Relaxed crystal structures

TlY(BO3)2 (R-3), relaxed in HSE06:
{"group": "R-3", "cell": {"a": 4.958, "c": 16.42}, "sites": [["Tl", "3a", 0, 0, 0], ["Y", "3b", 0, 0, 0.5], ["B", "6c", 0, 0, 0.253], ["O", "18f", 0.0015, 0.2779, 0.2512]]}

YAlO3 (P63cm), relaxed in HSE06:
{"group": "P6_3cm", "cell": {"a": 5.933, "c": 11.429}, "sites": [["Y", "2a", 0, 0, 0], ["Y", "4b", "1/3", "2/3", 0.041], ["Al", "6c", 0.3346, 0, 0.2747], ["O", "2a", 0, 0, 0.2934], ["O", "4b", "1/3", "2/3", 0.2606], ["O", "6c", 0.3081, 0, 0.1172], ["O", "6c", 0.3579, 0, 0.4319]]}

Y2ScGa3O9 (P63cm), relaxed in HSE06:
{"group": "P6_3cm", "cell": {"a": 5.948, "c": 11.519}, "sites": [["Sc", "2a", 0, 0, 0], ["Y", "4b", "1/3", "2/3", 0.0379], ["Ga", "6c", 0.3278, 0, 0.2723], ["O", "2a", 0, 0, 0.2982], ["O", "4b", "1/3", "2/3", 0.2551], ["O", "6c", 0.2944, 0, 0.1085], ["O", "6c", 0.3441, 0, 0.4355]]}
